Relaxed structures from a DFT study of these cases:
- the reaction Hf(NH2)* + F* + NH3(g) → Hf(NH2)2* + HF(g) at a top Hf atom (originally bonded to already come out onto the surface, 6.3 Å from its site, and has 6 F) on fluorinated monoclinic HfO2(-111), with 18.3 F per nm²
- the reaction Hf(NH2)2* + 2 F* → Hf vacancy + HfF2(NH2)2(g) at a top Hf atom (originally bonded to already come out onto the surface, 6.3 Å from its site, and has 6 F) on fluorinated monoclinic HfO2(-111), with 18.3 F per nm²
- the reaction Hf* + 4 F* → Hf vacancy + HfF4(g) at a top Hf atom (originally bonded to already come out onto the surface, 6.3 Å from its site, and has 6 F) on fluorinated monoclinic HfO2(-111), with 18.3 F per nm²
- the reaction Hf* + 4 F* + 2 NH3(g) → Hf vacancy + HfF2(NH2)2(g) + 2 HF(g) at a top Hf atom (originally bonded to already come out onto the surface, 6.3 Å from its site, and has 6 F) on fluorinated monoclinic HfO2(-111), with 18.3 F per nm²
- a top Hf atom (originally bonded to already come out onto the surface, 6.3 Å from its site, and has 6 F) carrying 1 NH2 (the surface has 1 F fewer) on fluorinated monoclinic HfO2(-111), with 18.3 F per nm²
- a top Hf atom (originally bonded to already come out onto the surface, 6.3 Å from its site, and has 6 F) carrying 2 NH2 (the surface has 2 F fewer) on fluorinated monoclinic HfO2(-111), with 18.3 F per nm²

They can include metastable forms and reference structures, such as a clean host or a free molecule. Learned potentials proposed many of the starting structures, and made any amorphous part.

A slab (46 F, 4 H, 36 Hf, 2 N and 48 O atoms), relaxed in r2SCAN+rVV10 with the first 48 atoms held:
136
Lattice="11.8704 0 0 -4.9449 11.0328 0 0 0 30" pbc="T T F"
F 9.338 1.95 6.002
F 3.736 5.632 6
F -1.868 9.308 6
F 6.496 1.331 6.55
F 0.893 5.012 6.549
F 7.156 8.689 6.55
F 2.478 2.904 6.79
F 8.741 6.584 6.793
F 3.136 10.257 6.793
F -0.059 2.375 6.91
F 6.208 6.051 6.912
F 0.603 9.726 6.913
F 7.902 3.656 7.112
F 2.297 7.333 7.113
F -3.308 11.009 7.113
F 10.588 0.273 7.436
F 4.982 3.952 7.436
F -0.624 7.63 7.437
O 4.238 0.622 7.831
Hf 9.644 2.478 7.787
O -1.368 4.301 7.831
Hf 4.039 6.155 7.787
O 4.898 7.978 7.832
Hf -1.566 9.832 7.787
Hf 6.326 0.195 8.047
Hf 0.721 3.875 8.045
Hf 6.986 7.552 8.046
Hf 3.796 2.488 8.232
Hf -1.809 6.166 8.234
Hf 4.457 9.844 8.233
F 8.348 0.873 8.5
F 2.743 4.551 8.499
F -2.862 8.229 8.502
Hf 0.484 0.349 8.714
Hf 6.749 4.027 8.713
Hf 1.143 7.705 8.713
F 1.806 2.053 8.871
O 5.873 2.157 8.941
F 8.072 5.729 8.873
O 0.267 5.835 8.941
F 2.467 9.407 8.875
O 6.533 9.512 8.942
O -0.677 2.062 9.205
O 5.588 5.74 9.205
O -0.017 9.419 9.206
O 8.494 3.226 9.455
O 2.889 6.904 9.455
O -2.716 10.583 9.456
O 3.788 2.894 10.178
O -1.812 6.579 10.172
O 4.48 10.278 10.177
O 6.6 0.198 10.465
O 0.966 3.81 10.467
O 7.285 7.562 10.508
O 0.225 0.261 10.809
O 6.487 3.93 10.809
O 0.853 7.637 10.808
Hf 5.501 1.967 11.049
Hf -0.099 5.642 11.083
Hf 6.158 9.317 11.098
Hf -0.298 2.29 11.249
O 4.891 7.764 11.238
O 4.2 0.433 11.275
O -1.388 4.068 11.333
Hf 5.965 5.982 11.305
Hf 0.367 9.67 11.315
Hf 8.53 3.492 11.531
O 4.037 5.348 11.513
Hf 2.913 7.133 11.513
Hf -2.668 10.84 11.508
O 9.629 1.685 11.581
O -1.583 9.044 11.572
Hf 8.357 0.096 11.727
Hf -2.858 7.458 11.745
Hf 2.722 3.833 11.756
O 8.004 5.536 12.039
O 2.411 9.226 11.983
O 1.741 1.834 12.104
O 1.655 5.589 12.117
O 7.208 1.881 12.307
O -3.969 9.29 12.365
O 4.523 2.923 12.62
O -1.191 6.495 12.627
O 5.135 10.21 12.65
F -0.266 2.453 13.355
O 5.887 6.099 13.394
O 0.452 10.039 13.371
O 3.419 7.494 13.526
O 8.671 3.63 13.634
O -2.275 10.978 13.644
O 2.418 3.648 13.879
O -3.236 7.309 13.885
O 3.109 11.008 13.916
F 0.766 7.511 13.974
Hf 2.157 9.053 14.076
Hf 1.459 1.662 14.198
Hf 7.661 5.369 14.154
F 0.083 4.982 14.259
O 0.206 0.059 14.442
Hf 7.707 2.041 14.476
Hf 4.527 3.274 14.52
F 6.147 8.64 14.483
Hf -3.504 9.328 14.544
F 5.603 1.327 14.587
Hf -1.127 6.775 14.587
Hf 5.172 10.608 14.63
O 6.453 3.708 14.733
F 9.749 1.54 14.914
Hf 4.716 6.911 15.03
O -1.485 8.726 15
Hf -0.659 10.597 15.119
F 3.34 1.792 15.331
O 3.952 5.04 15.274
F 9.388 5.49 15.433
F 3.843 9.105 15.372
Hf 1.767 5.025 15.482
F 0.936 2.901 15.715
F 6.656 6.184 15.739
F 1.11 9.543 15.744
F 2.518 6.944 15.755
F -2.652 10.68 15.97
F 0.121 6.289 16.188
F 7.78 8.649 16.345
F 7.603 1.737 16.35
F 5.648 10.318 16.58
F 4.659 0.211 16.871
N 4.953 7.486 17.081
F 2.054 4.556 17.271
H 4.079 7.783 17.51
H 5.277 6.687 17.625
Hf 6.52 9.014 18.12
H -3.072 10.534 18.443
N -4.042 10.428 18.708
F 7.254 7.386 18.798
F 5.098 9.46 19.29
H 0.672 0.132 19.362

A molecule (2 F, 4 H, 1 Hf and 2 N atoms), relaxed in r2SCAN+rVV10:
9
pbc="F F F"
Hf -0.181 0.163 -0.661
F 0.531 1.625 -1.651
F -1.503 -0.761 -1.673
N -1.029 0.858 1.029
H -1.81 1.5 1.068
H -0.757 0.631 1.974
N 1.289 -1.086 -0.104
H 1.193 -2.082 0.038
H 2.268 -0.848 -0.019
